Relaxed structures from a DFT study of these cases:
- a 2-atom Au cluster on α-cristobalite SiO2(101) with 4.9 single silanols per nm²
- a single Au adatom on α-cristobalite SiO2(101) with 4.9 single silanols per nm²
- a 3-atom Au cluster on α-cristobalite SiO2(101) with 4.9 single silanols per nm²
- a 4-atom Au cluster on α-cristobalite SiO2(101) with 4.9 single silanols per nm²
- a 5-atom Au cluster on α-cristobalite SiO2(101) with 4.9 single silanols per nm²
- a 6-atom Au cluster on α-cristobalite SiO2(101) with 4.9 single silanols per nm²

They can include metastable forms and reference structures, such as a clean host or a free molecule. Learned potentials proposed many of the starting structures, and made any amorphous part.

A slab (Au5H16O64Si32, net moment 1 μB), relaxed in r2SCAN+rVV10 with the first 40 atoms held:
117
Lattice="12.8567 0 0 -2.0524 12.6918 0 0 0 26.8" pbc="T T F"
H 7.08 2.814 2
H 3.353 5.987 2
H -0.375 9.16 2
H 8.755 12.333 2
H 1.73 0.184 2.474
H 10.859 3.357 2.474
H 7.132 6.53 2.474
H 3.405 9.703 2.474
O 5.86 1.102 3.332
O 2.133 4.275 3.332
O 11.262 7.448 3.332
O 7.535 10.621 3.332
Si 6.589 2.542 3.355
Si 2.862 5.715 3.355
Si -0.866 8.888 3.355
Si 8.264 12.061 3.355
Si 2.254 0.294 3.843
O 9.267 0.518 3.774
Si 11.383 3.467 3.843
O 5.539 3.691 3.774
Si 7.656 6.64 3.843
O 1.812 6.864 3.774
Si 3.929 9.813 3.843
O 10.941 10.037 3.774
O 0 2.816 3.898
O 9.129 5.989 3.898
O 5.402 9.162 3.898
O 1.675 12.335 3.898
Si 5.232 0.017 4.345
O 2.383 1.84 4.29
Si 1.505 3.19 4.345
O 11.512 5.013 4.29
Si 10.634 6.363 4.345
O 7.785 8.186 4.29
Si 6.907 9.536 4.345
O 4.058 11.359 4.29
O 7.806 2.578 4.414
O 4.078 5.75 4.414
O 0.351 8.923 4.414
O 9.48 12.096 4.414
Si 5.375 4.893 4.847
Si 1.653 8.065 4.848
Si 9.105 1.719 4.857
O 10.41 2.672 4.867
O 6.681 5.844 4.867
O 2.952 9.024 4.864
Si 10.779 11.235 4.853
O -0.777 12.195 4.866
O 5.232 0.66 5.828
O 1.507 3.815 5.836
O 10.675 7.002 5.826
O 6.956 10.183 5.819
O 5.139 4.322 6.338
O 1.485 7.468 6.338
O 10.585 10.644 6.344
O 8.917 1.154 6.361
O 9.22 5.34 7.227
O 5.502 8.514 7.223
Si 4.569 0.438 7.281
O 0.076 2.194 7.331
Si 0.863 3.615 7.298
Si 10.015 6.751 7.274
Si 6.281 9.932 7.256
O 1.699 11.734 7.27
O 3.591 1.669 7.647
O -0.141 4.83 7.636
O 8.993 7.962 7.598
O 5.254 11.138 7.566
Si 5.683 4.531 7.847
Si 9.38 1.357 7.903
Si 1.986 7.723 7.857
Si 11.075 10.842 7.876
O 7.138 3.861 7.995
O 10.858 0.738 8.14
O 3.449 7.094 8.123
O -0.314 10.222 8.111
O 5.843 6.094 8.222
O 2.113 9.298 8.175
O -1.661 12.418 8.228
O 9.496 2.921 8.292
Si 8.655 4.303 8.34
O 5.744 0.422 8.396
Si 12.407 1.085 8.38
O 2.032 3.633 8.414
O 11.166 6.767 8.41
Si 5 7.464 8.358
O 7.431 9.946 8.396
Si 1.225 10.634 8.37
Si 8.753 9.078 8.75
Si 5.009 12.244 8.724
O 8.335 0.541 8.831
Si 3.37 2.805 8.782
O 4.642 3.8 8.847
Si -0.333 5.969 8.781
O 0.927 6.985 8.829
O 10.02 10.082 8.839
O 8.813 5.107 9.743
O 5.232 8.133 9.827
O -0.251 1.663 9.916
O 1.408 11.227 9.867
O 4.626 11.457 10.108
O 3.033 2.166 10.24
O -0.514 5.277 10.235
H 6.135 8.078 10.171
O 8.407 8.343 10.16
H 2.311 11.269 10.206
H 0.647 1.787 10.257
H 8.79 7.468 10.3
H 5.077 10.626 10.305
H 8.776 4.562 10.556
H 3.735 1.697 10.711
H 0.174 5.423 10.886
Au 10.723 2.132 11.171
Au 5.767 3.219 11.807
Au 8.339 2.775 11.853
Au 6.559 0.736 12.014
Au 9.175 0.195 12.119

A slab (Au5H16O64Si32, net moment 1 μB), relaxed in r2SCAN+rVV10 with the first 40 atoms held:
117
Lattice="12.8567 0 0 -2.0524 12.6918 0 0 0 26.8" pbc="T T F"
H 7.08 2.814 2
H 3.353 5.987 2
H -0.375 9.16 2
H 8.755 12.333 2
H 1.73 0.184 2.474
H 10.859 3.357 2.474
H 7.132 6.53 2.474
H 3.405 9.703 2.474
O 5.86 1.102 3.332
O 2.133 4.275 3.332
O 11.262 7.448 3.332
O 7.535 10.621 3.332
Si 6.589 2.542 3.355
Si 2.862 5.715 3.355
Si -0.866 8.888 3.355
Si 8.264 12.061 3.355
Si 2.254 0.294 3.843
O 9.267 0.518 3.774
Si 11.383 3.467 3.843
O 5.539 3.691 3.774
Si 7.656 6.64 3.843
O 1.812 6.864 3.774
Si 3.929 9.813 3.843
O 10.941 10.037 3.774
O 0 2.816 3.898
O 9.129 5.989 3.898
O 5.402 9.162 3.898
O 1.675 12.335 3.898
Si 5.232 0.017 4.345
O 2.383 1.84 4.29
Si 1.505 3.19 4.345
O 11.512 5.013 4.29
Si 10.634 6.363 4.345
O 7.785 8.186 4.29
Si 6.907 9.536 4.345
O 4.058 11.359 4.29
O 7.806 2.578 4.414
O 4.078 5.75 4.414
O 0.351 8.923 4.414
O 9.48 12.096 4.414
Si 1.648 8.062 4.845
Si 10.781 11.24 4.844
Si 9.103 1.717 4.855
O 10.408 2.671 4.866
Si 5.378 4.893 4.854
O 6.681 5.849 4.865
O 2.951 9.021 4.867
O -0.772 12.193 4.866
O 5.251 0.668 5.823
O 1.527 3.822 5.828
O 10.642 7.01 5.826
O 6.949 10.162 5.836
O 8.894 1.131 6.347
O 1.436 7.451 6.322
O 10.601 10.646 6.334
O 5.196 4.332 6.358
Si 4.632 0.454 7.293
O 0.106 2.182 7.306
Si 0.883 3.599 7.29
O 9.271 5.31 7.272
Si 10.034 6.736 7.293
O 5.526 8.492 7.265
Si 6.306 9.906 7.291
O 1.809 11.72 7.306
O -0.13 4.811 7.614
O 5.29 11.111 7.639
O 3.62 1.65 7.661
O 9 7.927 7.681
Si 1.981 7.654 7.83
Si -1.724 10.885 7.842
Si 9.435 1.308 7.867
Si 5.72 4.534 7.88
O 10.903 0.661 8.019
O 3.442 6.996 8.005
O -0.258 10.233 8.049
O 7.185 3.894 8.077
O 2.151 9.236 8.139
O -1.586 12.442 8.207
O 9.562 2.869 8.256
O 5.845 6.094 8.285
Si 1.287 10.579 8.316
O 5.822 0.461 8.387
Si 12.421 1.088 8.375
O 2.063 3.628 8.395
Si 8.729 4.247 8.378
O 11.215 6.78 8.389
Si 4.954 7.441 8.358
O 7.47 9.902 8.424
Si 3.39 2.802 8.786
Si -0.319 5.926 8.777
O 0.948 6.935 8.834
Si 8.838 9.116 8.76
O 10.087 10.126 8.815
Si 5.063 12.256 8.764
O 8.412 0.522 8.852
O 4.681 3.77 8.854
O 5.108 8.178 9.799
O 12.465 1.648 9.886
O 8.885 4.897 9.86
O 1.47 11.118 9.874
O 3.052 2.166 10.24
O -0.55 5.137 10.168
H 2.39 11.183 10.185
O 4.646 11.565 10.181
H 0.437 1.969 10.257
H 9.761 4.854 10.263
O 8.788 8.513 10.297
H 5.099 10.755 10.439
H 8.209 7.76 10.465
H 4.467 7.957 10.508
H 3.744 1.725 10.736
H -0.278 5.584 10.991
Au 0.433 9.438 11.119
Au 10.883 8.332 11.328
Au 2.656 8.062 11.933
Au 0.039 7.258 12.522
Au 2.072 5.819 13.192

A slab (Au5H16O64Si32, net moment 1 μB), relaxed in r2SCAN+rVV10 with the first 40 atoms held:
117
Lattice="12.8567 0 0 -2.0524 12.6918 0 0 0 26.8" pbc="T T F"
H 7.08 2.814 2
H 3.353 5.987 2
H -0.375 9.16 2
H 8.755 12.333 2
H 1.73 0.184 2.474
H 10.859 3.357 2.474
H 7.132 6.53 2.474
H 3.405 9.703 2.474
O 5.86 1.102 3.332
O 2.133 4.275 3.332
O 11.262 7.448 3.332
O 7.535 10.621 3.332
Si 6.589 2.542 3.355
Si 2.862 5.715 3.355
Si -0.866 8.888 3.355
Si 8.264 12.061 3.355
Si 2.254 0.294 3.843
O 9.267 0.518 3.774
Si 11.383 3.467 3.843
O 5.539 3.691 3.774
Si 7.656 6.64 3.843
O 1.812 6.864 3.774
Si 3.929 9.813 3.843
O 10.941 10.037 3.774
O 0 2.816 3.898
O 9.129 5.989 3.898
O 5.402 9.162 3.898
O 1.675 12.335 3.898
Si 5.232 0.017 4.345
O 2.383 1.84 4.29
Si 1.505 3.19 4.345
O 11.512 5.013 4.29
Si 10.634 6.363 4.345
O 7.785 8.186 4.29
Si 6.907 9.536 4.345
O 4.058 11.359 4.29
O 7.806 2.578 4.414
O 4.078 5.75 4.414
O 0.351 8.923 4.414
O 9.48 12.096 4.414
Si 10.775 11.242 4.839
Si 9.106 1.721 4.851
O 10.408 2.676 4.863
Si 5.374 4.89 4.857
O 6.68 5.843 4.865
Si 1.649 8.067 4.855
O 2.956 9.016 4.864
O -0.772 12.186 4.866
O 5.301 0.635 5.836
O 1.561 3.833 5.817
O 10.641 6.981 5.841
O 6.94 10.121 5.856
O 8.931 1.144 6.349
O 10.504 10.676 6.321
O 5.16 4.312 6.351
O 1.428 7.524 6.359
O 0.114 2.101 7.16
Si 0.888 3.522 7.241
O 9.177 5.293 7.23
O 1.828 11.584 7.163
Si 4.637 0.321 7.271
Si 9.991 6.691 7.287
O 5.536 8.422 7.291
Si 6.305 9.843 7.313
O 3.593 1.504 7.61
O -0.163 4.696 7.579
O 8.997 7.902 7.688
O 5.295 11.05 7.671
Si 11.08 10.863 7.815
Si 9.421 1.338 7.88
Si 5.634 4.464 7.895
Si 1.908 7.674 7.9
O -0.327 10.175 7.888
O 10.9 0.733 8.111
O 7.115 3.852 8.085
O 3.382 7.049 8.069
O -1.618 12.412 8.236
Si 12.453 1.096 8.329
O 9.516 2.898 8.287
O 5.727 6.012 8.335
Si 1.175 10.614 8.288
O 5.769 0.301 8.434
O 2.036 3.513 8.376
Si 8.645 4.257 8.368
O 11.149 6.646 8.414
Si 4.918 7.41 8.403
O 1.992 9.221 8.373
O 7.457 9.845 8.461
Si 3.344 2.631 8.749
Si -0.371 5.804 8.738
O 8.382 0.532 8.816
O 4.611 3.632 8.832
O 0.884 6.811 8.806
Si 8.834 9.071 8.791
O 10.054 10.118 8.813
Si 5.077 12.202 8.788
O 1.21 11.535 9.631
O -0.165 1.826 9.771
O 8.787 4.959 9.83
O 5.136 8.134 9.836
H 0.734 1.755 10.128
O -0.639 5.004 10.146
H 3.251 0.961 10.206
O 2.984 1.89 10.151
H -0.383 4.07 10.182
H 9.664 4.957 10.23
O 8.849 8.465 10.318
O 4.905 11.529 10.275
H 8.379 7.64 10.489
H 4.465 8.002 10.534
H 5.616 10.921 10.512
H 1.047 11.055 10.476
Au 11.07 8.676 11.335
Au 3.116 10.128 11.587
Au 0.075 6.83 11.824
Au 0.618 9.421 11.939
Au 2.651 7.584 12.078

A slab (Au5H16O64Si32, net moment 1 μB), relaxed in r2SCAN+rVV10 with the first 40 atoms held:
117
Lattice="12.8567 0 0 -2.0524 12.6918 0 0 0 26.8" pbc="T T F"
H 7.08 2.814 2
H 3.353 5.987 2
H -0.375 9.16 2
H 8.755 12.333 2
H 1.73 0.184 2.474
H 10.859 3.357 2.474
H 7.132 6.53 2.474
H 3.405 9.703 2.474
O 5.86 1.102 3.332
O 2.133 4.275 3.332
O 11.262 7.448 3.332
O 7.535 10.621 3.332
Si 6.589 2.542 3.355
Si 2.862 5.715 3.355
Si -0.866 8.888 3.355
Si 8.264 12.061 3.355
Si 2.254 0.294 3.843
O 9.267 0.518 3.774
Si 11.383 3.467 3.843
O 5.539 3.691 3.774
Si 7.656 6.64 3.843
O 1.812 6.864 3.774
Si 3.929 9.813 3.843
O 10.941 10.037 3.774
O 0 2.816 3.898
O 9.129 5.989 3.898
O 5.402 9.162 3.898
O 1.675 12.335 3.898
Si 5.232 0.017 4.345
O 2.383 1.84 4.29
Si 1.505 3.19 4.345
O 11.512 5.013 4.29
Si 10.634 6.363 4.345
O 7.785 8.186 4.29
Si 6.907 9.536 4.345
O 4.058 11.359 4.29
O 7.806 2.578 4.414
O 4.078 5.75 4.414
O 0.351 8.923 4.414
O 9.48 12.096 4.414
Si 1.647 8.066 4.847
Si 10.777 11.238 4.844
Si 9.105 1.719 4.853
O 10.409 2.673 4.866
Si 5.377 4.894 4.86
O 6.681 5.849 4.865
O 2.956 9.016 4.867
O -0.772 12.189 4.866
O 5.272 0.619 5.844
O 1.516 3.822 5.831
O 10.652 7.009 5.823
O 6.977 10.151 5.835
O 8.902 1.141 6.347
O 1.417 7.494 6.334
O 10.551 10.644 6.326
O 5.191 4.362 6.378
O 9.257 5.286 7.227
Si 4.648 0.371 7.311
O 0.161 2.113 7.285
Si 0.899 3.552 7.299
Si 10.03 6.707 7.276
O 5.522 8.484 7.26
Si 6.327 9.89 7.278
O 1.799 11.656 7.316
O 5.307 11.093 7.606
O 3.645 1.585 7.653
O -0.154 4.715 7.673
O 8.984 7.885 7.664
Si -1.744 10.834 7.829
Si 9.444 1.321 7.865
Si 5.688 4.526 7.915
Si 1.944 7.661 7.852
O 10.91 0.673 8.02
O 3.422 7.017 7.972
O -0.292 10.15 7.964
O 7.168 3.917 8.101
O -1.6 12.383 8.233
O 9.55 2.878 8.273
Si 4.925 7.443 8.343
O 2.092 9.214 8.281
O 5.826 0.364 8.427
Si 12.442 1.053 8.372
O 2.092 3.586 8.389
Si 8.72 4.259 8.368
O 5.785 6.084 8.373
O 11.201 6.726 8.381
O 7.461 9.857 8.433
Si 1.217 10.574 8.37
O 8.416 0.534 8.84
Si 3.395 2.717 8.787
Si -0.342 5.869 8.796
O 0.938 6.856 8.813
Si 8.825 9.055 8.764
O 10.069 10.075 8.812
Si 5.112 12.211 8.757
O 4.666 3.718 8.867
O 8.903 4.958 9.828
O 5.017 8.154 9.835
O 1.319 11.284 9.831
O 12.498 1.643 9.872
H 5.101 9.12 9.898
O 4.969 11.325 10.119
H 0.472 1.972 10.23
O 3.075 2.012 10.212
H 9.776 4.889 10.236
O -0.585 5.139 10.216
H 3.31 1.083 10.312
O 8.766 8.423 10.281
H 8.44 7.52 10.376
H 1.097 10.702 10.581
H -0.457 5.651 11.035
H 4.852 11.753 10.969
Au 11.024 8.527 11.167
Au 3.25 7.721 11.341
Au 0.72 8.409 11.467
Au 1.759 6.494 13.075
Au -0.89 6.921 13.062

A slab (Au5H16O64Si32, net moment 1 μB), relaxed in r2SCAN+rVV10 with the first 40 atoms held:
117
Lattice="12.8567 0 0 -2.0524 12.6918 0 0 0 26.8" pbc="T T F"
H 7.08 2.814 2
H 3.353 5.987 2
H -0.375 9.16 2
H 8.755 12.333 2
H 1.73 0.184 2.474
H 10.859 3.357 2.474
H 7.132 6.53 2.474
H 3.405 9.703 2.474
O 5.86 1.102 3.332
O 2.133 4.275 3.332
O 11.262 7.448 3.332
O 7.535 10.621 3.332
Si 6.589 2.542 3.355
Si 2.862 5.715 3.355
Si -0.866 8.888 3.355
Si 8.264 12.061 3.355
Si 2.254 0.294 3.843
O 9.267 0.518 3.774
Si 11.383 3.467 3.843
O 5.539 3.691 3.774
Si 7.656 6.64 3.843
O 1.812 6.864 3.774
Si 3.929 9.813 3.843
O 10.941 10.037 3.774
O 0 2.816 3.898
O 9.129 5.989 3.898
O 5.402 9.162 3.898
O 1.675 12.335 3.898
Si 5.232 0.017 4.345
O 2.383 1.84 4.29
Si 1.505 3.19 4.345
O 11.512 5.013 4.29
Si 10.634 6.363 4.345
O 7.785 8.186 4.29
Si 6.907 9.536 4.345
O 4.058 11.359 4.29
O 7.806 2.578 4.414
O 4.078 5.75 4.414
O 0.351 8.923 4.414
O 9.48 12.096 4.414
Si 1.65 8.068 4.843
Si 9.104 1.717 4.853
O 10.406 2.676 4.867
Si 5.376 4.891 4.854
O 6.681 5.845 4.866
O 2.954 9.019 4.865
Si 10.781 11.24 4.855
O -0.774 12.195 4.863
O 5.254 0.663 5.823
O 1.534 3.837 5.821
O 6.934 10.157 5.833
O 10.658 6.962 5.853
O 8.904 1.135 6.347
O 5.174 4.311 6.348
O 1.423 7.488 6.328
O 10.6 10.681 6.359
O 0.056 2.152 7.195
Si 0.85 3.562 7.249
O 5.45 8.509 7.243
O 1.761 11.678 7.232
Si 4.59 0.406 7.268
O 9.123 5.355 7.267
Si 9.967 6.742 7.292
Si 6.265 9.909 7.279
O 3.56 1.601 7.611
O -0.176 4.766 7.588
O 9.01 7.985 7.638
O 5.261 11.133 7.603
Si 9.377 1.34 7.882
Si 5.622 4.521 7.891
Si 1.921 7.702 7.851
Si 11.081 10.892 7.894
O 3.368 7.026 8.049
O 10.855 0.744 8.118
O 7.085 3.879 8.146
O -0.305 10.274 8.13
O 9.483 2.916 8.243
O 2.078 9.259 8.236
O 5.744 6.088 8.257
O -1.662 12.459 8.281
O 5.752 0.423 8.393
Si 12.398 1.135 8.358
O 1.989 3.571 8.392
Si 8.625 4.271 8.359
Si 4.896 7.464 8.355
O 7.417 9.906 8.413
Si 1.247 10.638 8.372
O 11.079 6.623 8.476
Si -0.362 5.884 8.739
O 8.337 0.561 8.84
Si 3.313 2.717 8.762
O 4.577 3.723 8.83
O 0.818 6.973 8.785
Si 8.772 9.105 8.799
O 10.029 10.121 8.84
Si 5.017 12.246 8.755
O -0.264 1.886 9.796
O 5.098 8.254 9.759
O 1.477 11.309 9.836
O 8.83 4.896 9.873
H 9.55 5.523 10.02
H 0.616 1.827 10.192
O 2.957 2.006 10.178
H -0.56 4.191 10.215
O -0.398 5.146 10.212
H 2.368 11.233 10.204
O 4.67 11.524 10.169
O 8.656 8.416 10.256
H 5.067 10.662 10.343
H 3.381 1.167 10.391
H 4.918 7.781 10.593
H 7.798 8.101 10.567
Au 1.831 5.427 11.22
Au 6.995 5.497 11.25
Au 4.397 5.286 11.434
Au 3.077 7.264 12.687
Au 5.749 7.171 12.844

A slab (Au5H16O64Si32, net moment 1 μB), relaxed in PBEsol with the first 40 atoms held:
117
Lattice="12.8567 0 0 -2.0524 12.6918 0 0 0 26.8" pbc="T T F"
H 7.08 2.814 2
H 3.353 5.987 2
H -0.375 9.16 2
H 8.755 12.333 2
H 1.73 0.184 2.474
H 10.859 3.357 2.474
H 7.132 6.53 2.474
H 3.405 9.703 2.474
O 5.86 1.102 3.332
O 2.133 4.275 3.332
O 11.262 7.448 3.332
O 7.535 10.621 3.332
Si 6.589 2.542 3.355
Si 2.862 5.715 3.355
Si -0.866 8.888 3.355
Si 8.264 12.061 3.355
Si 2.254 0.294 3.843
O 9.267 0.518 3.774
Si 11.383 3.467 3.843
O 5.539 3.691 3.774
Si 7.656 6.64 3.843
O 1.812 6.864 3.774
Si 3.929 9.813 3.843
O 10.941 10.037 3.774
O 0 2.816 3.898
O 9.129 5.989 3.898
O 5.402 9.162 3.898
O 1.675 12.335 3.898
Si 5.232 0.017 4.345
O 2.383 1.84 4.29
Si 1.505 3.19 4.345
O 11.512 5.013 4.29
Si 10.634 6.363 4.345
O 7.785 8.186 4.29
Si 6.907 9.536 4.345
O 4.058 11.359 4.29
O 7.806 2.578 4.414
O 4.078 5.75 4.414
O 0.351 8.923 4.414
O 9.48 12.096 4.414
Si 9.109 1.719 4.871
O 10.414 2.678 4.878
Si 5.376 4.89 4.877
O 6.688 5.842 4.88
Si 1.65 8.067 4.86
O 2.964 9.014 4.882
Si 10.781 11.241 4.858
O -0.764 12.19 4.882
O 1.563 3.833 5.826
O 5.289 0.61 5.852
O 10.653 6.966 5.855
O 6.953 10.101 5.868
O 8.942 1.164 6.388
O 5.155 4.363 6.401
O 1.394 7.528 6.366
O 10.539 10.693 6.363
O 0.14 2.049 7.161
Si 0.891 3.486 7.249
O 9.162 5.268 7.241
Si 4.664 0.301 7.315
Si 9.994 6.66 7.3
O 5.546 8.402 7.347
Si 6.317 9.831 7.333
O 1.845 11.558 7.273
O 3.603 1.488 7.636
O -0.201 4.634 7.592
O 9.001 7.881 7.696
O 5.299 11.044 7.658
Si 9.412 1.343 7.94
Si 1.9 7.639 7.904
Si 11.098 10.865 7.879
Si 5.607 4.489 7.964
O 3.374 6.991 8.024
O -0.303 10.185 7.998
O 10.906 0.76 8.185
O 7.091 3.87 8.153
O -1.619 12.408 8.348
Si 12.467 1.111 8.39
O 9.492 2.904 8.381
O 2.037 3.513 8.394
Si 8.627 4.272 8.423
O 11.143 6.606 8.447
Si 1.214 10.583 8.418
O 5.82 0.33 8.451
O 5.703 6.025 8.486
Si 4.872 7.423 8.46
O 2.007 9.164 8.451
O 7.471 9.836 8.486
Si 3.334 2.607 8.781
Si -0.375 5.75 8.752
O 0.894 6.744 8.811
Si 8.841 9.044 8.812
Si 5.096 12.158 8.835
O 8.394 0.511 8.879
O 4.595 3.623 8.897
O 10.065 10.09 8.863
O -0.105 1.904 9.805
O 1.308 11.419 9.814
O 8.787 5.027 9.87
O 4.935 8.228 9.881
H 0.828 1.823 10.115
H 3.184 0.907 10.228
O 2.913 1.849 10.172
H -0.367 3.994 10.207
O -0.623 4.947 10.182
H 4.993 10.445 10.25
H 9.666 4.955 10.285
O 8.812 8.373 10.332
O 4.927 11.422 10.272
H 8.478 7.455 10.386
H 4.254 7.998 10.57
H 1.52 10.925 10.655
Au 10.828 8.559 11.449
Au -0.062 6.772 11.654
Au 2.464 7.613 12.037
Au 0.286 9.294 12.278
Au 2.707 10.194 12.502

A slab (Au5H16O64Si32, net moment 1 μB), relaxed in rev-vdW-DF2 with the first 40 atoms held:
117
Lattice="12.8567 0 0 -2.0524 12.6918 0 0 0 26.8" pbc="T T F"
H 7.08 2.814 2
H 3.353 5.987 2
H -0.375 9.16 2
H 8.755 12.333 2
H 1.73 0.184 2.474
H 10.859 3.357 2.474
H 7.132 6.53 2.474
H 3.405 9.703 2.474
O 5.86 1.102 3.332
O 2.133 4.275 3.332
O 11.262 7.448 3.332
O 7.535 10.621 3.332
Si 6.589 2.542 3.355
Si 2.862 5.715 3.355
Si -0.866 8.888 3.355
Si 8.264 12.061 3.355
Si 2.254 0.294 3.843
O 9.267 0.518 3.774
Si 11.383 3.467 3.843
O 5.539 3.691 3.774
Si 7.656 6.64 3.843
O 1.812 6.864 3.774
Si 3.929 9.813 3.843
O 10.941 10.037 3.774
O 0 2.816 3.898
O 9.129 5.989 3.898
O 5.402 9.162 3.898
O 1.675 12.335 3.898
Si 5.232 0.017 4.345
O 2.383 1.84 4.29
Si 1.505 3.19 4.345
O 11.512 5.013 4.29
Si 10.634 6.363 4.345
O 7.785 8.186 4.29
Si 6.907 9.536 4.345
O 4.058 11.359 4.29
O 7.806 2.578 4.414
O 4.078 5.75 4.414
O 0.351 8.923 4.414
O 9.48 12.096 4.414
Si 9.108 1.717 4.868
O 10.416 2.678 4.89
Si 5.375 4.885 4.877
O 6.687 5.845 4.891
Si 1.649 8.062 4.874
O 2.964 9.016 4.891
Si 10.777 11.238 4.858
O -0.764 12.187 4.892
O 5.3 0.639 5.847
O 1.566 3.845 5.825
O 10.644 6.995 5.848
O 6.929 10.128 5.869
O 10.499 10.666 6.349
O 8.925 1.13 6.372
O 5.154 4.296 6.378
O 1.412 7.507 6.384
O 0.134 2.087 7.183
O 9.182 5.29 7.249
O 1.841 11.571 7.207
Si 4.641 0.326 7.295
Si 0.893 3.527 7.258
Si 9.99 6.702 7.302
O 5.535 8.419 7.336
Si 6.297 9.855 7.344
O 3.572 1.505 7.628
O -0.184 4.694 7.594
O 8.976 7.91 7.705
O 5.275 11.063 7.712
Si 11.101 10.844 7.847
Si 9.444 1.327 7.905
Si 5.652 4.444 7.926
Si 1.918 7.64 7.93
O -0.304 10.131 7.909
O 10.923 0.69 8.125
O 7.136 3.805 8.104
O 3.393 6.985 8.079
O 9.574 2.896 8.311
Si 1.199 10.584 8.338
O -1.567 12.398 8.278
Si 12.478 1.08 8.365
O 2.042 3.545 8.408
Si 8.667 4.244 8.399
O 5.773 5.999 8.373
O 11.152 6.682 8.442
Si 4.924 7.386 8.446
O 2.035 9.189 8.425
O 5.771 0.341 8.472
O 7.459 9.879 8.499
Si 3.339 2.63 8.786
Si -0.384 5.798 8.772
Si 8.831 9.074 8.83
Si 5.077 12.222 8.843
O 8.402 0.543 8.871
O 4.628 3.617 8.888
O 0.895 6.789 8.869
O 10.075 10.108 8.867
O 1.227 11.479 9.711
O -0.159 1.818 9.82
O 8.8 4.945 9.876
O 5.11 8.095 9.902
H 0.752 1.751 10.179
O 2.948 1.879 10.191
H -0.433 4.046 10.214
O -0.698 4.989 10.181
H 3.225 0.943 10.252
H 9.688 4.927 10.277
O 4.889 11.582 10.349
O 8.824 8.452 10.365
H 8.36 7.607 10.511
H 4.421 7.967 10.593
H 1.14 10.971 10.56
H 5.653 11.067 10.662
Au 11.018 8.659 11.49
Au 3.104 10.124 11.914
Au 0.034 6.787 11.982
Au 0.571 9.408 12.148
Au 2.623 7.538 12.281

A slab (Au5H16O64Si32, net moment 1 μB), relaxed in PBEsol with the first 40 atoms held:
117
Lattice="12.8567 0 0 -2.0524 12.6918 0 0 0 26.8" pbc="T T F"
H 7.08 2.814 2
H 3.353 5.987 2
H -0.375 9.16 2
H 8.755 12.333 2
H 1.73 0.184 2.474
H 10.859 3.357 2.474
H 7.132 6.53 2.474
H 3.405 9.703 2.474
O 5.86 1.102 3.332
O 2.133 4.275 3.332
O 11.262 7.448 3.332
O 7.535 10.621 3.332
Si 6.589 2.542 3.355
Si 2.862 5.715 3.355
Si -0.866 8.888 3.355
Si 8.264 12.061 3.355
Si 2.254 0.294 3.843
O 9.267 0.518 3.774
Si 11.383 3.467 3.843
O 5.539 3.691 3.774
Si 7.656 6.64 3.843
O 1.812 6.864 3.774
Si 3.929 9.813 3.843
O 10.941 10.037 3.774
O 0 2.816 3.898
O 9.129 5.989 3.898
O 5.402 9.162 3.898
O 1.675 12.335 3.898
Si 5.232 0.017 4.345
O 2.383 1.84 4.29
Si 1.505 3.19 4.345
O 11.512 5.013 4.29
Si 10.634 6.363 4.345
O 7.785 8.186 4.29
Si 6.907 9.536 4.345
O 4.058 11.359 4.29
O 7.806 2.578 4.414
O 4.078 5.75 4.414
O 0.351 8.923 4.414
O 9.48 12.096 4.414
Si 9.108 1.718 4.868
O 10.415 2.674 4.88
Si 5.381 4.894 4.878
O 6.688 5.851 4.88
Si 1.648 8.065 4.86
O 2.962 9.015 4.882
Si 10.78 11.237 4.854
O -0.767 12.19 4.882
O 1.501 3.82 5.845
O 10.657 7.016 5.825
O 5.282 0.607 5.857
O 6.993 10.13 5.852
O 10.537 10.647 6.341
O 8.915 1.152 6.378
O 5.205 4.399 6.421
O 1.403 7.497 6.355
O 9.261 5.279 7.234
Si 4.653 0.365 7.329
O 0.145 2.112 7.315
Si 0.893 3.551 7.328
Si 10.029 6.709 7.279
O 5.512 8.479 7.301
Si 6.341 9.876 7.303
O 1.779 11.662 7.345
O 5.331 11.103 7.601
O 3.66 1.598 7.653
O -0.158 4.718 7.732
O 8.967 7.885 7.656
Si -1.752 10.833 7.849
Si 9.44 1.334 7.911
Si 1.923 7.671 7.883
Si 5.678 4.559 7.978
O 3.399 7.008 8.005
O -0.3 10.134 7.976
O 10.907 0.68 8.1
O 7.167 3.965 8.192
O 9.54 2.891 8.338
O 2.095 9.226 8.315
O -1.595 12.383 8.263
Si 12.45 1.059 8.431
O 2.096 3.588 8.415
Si 8.732 4.292 8.424
O 11.198 6.763 8.388
Si 4.887 7.473 8.41
Si 1.201 10.58 8.411
O 5.823 0.351 8.463
O 5.756 6.112 8.482
O 7.46 9.843 8.484
Si 3.396 2.706 8.815
Si -0.363 5.887 8.846
Si 8.833 9.031 8.792
O 10.065 10.073 8.846
Si 5.117 12.195 8.778
O 8.41 0.537 8.887
O 4.662 3.72 8.921
O 0.924 6.874 8.868
O 12.557 1.638 9.939
O 8.974 5.027 9.867
O 4.927 8.245 9.886
H 5.045 9.226 9.908
O 1.283 11.282 9.886
O 4.981 11.256 10.119
O 3.062 1.967 10.23
H 9.889 4.968 10.216
H 3.268 1.014 10.284
H 0.58 1.893 10.274
O -0.676 5.195 10.282
H 8.578 7.39 10.325
O 8.794 8.346 10.299
H 1.075 10.646 10.624
H 4.771 11.651 10.979
H -0.601 5.76 11.098
Au 10.987 8.5 11.23
Au 3.228 7.921 11.398
Au 0.686 8.521 11.553
Au -0.832 6.928 13.093
Au 1.833 6.766 13.251
